Relaxed structures from a DFT study of the gas-phase addition MoOCl3 + SiH4 → Mo(SiH3)(OH)Cl3

They can include metastable forms and fragments. Learned potentials proposed many of the starting structures.

A free molecule (3 Cl, 4 H, 1 Mo, 1 O and 1 Si atoms, doublet), relaxed in ωB97X-D3(BJ):
10
pbc="F F F"
Mo -0.185 0.453 0.751
Cl 1.281 1.865 -0.295
Cl 1.119 0.564 2.592
Cl -0.734 -1.687 1.346
O -1.78 1.276 0.572
H -2.294 1.84 1.166
Si 0.526 -0.886 -1.269
H 0.671 -0.024 -2.465
H 1.835 -1.431 -0.835
H -0.438 -1.971 -1.564
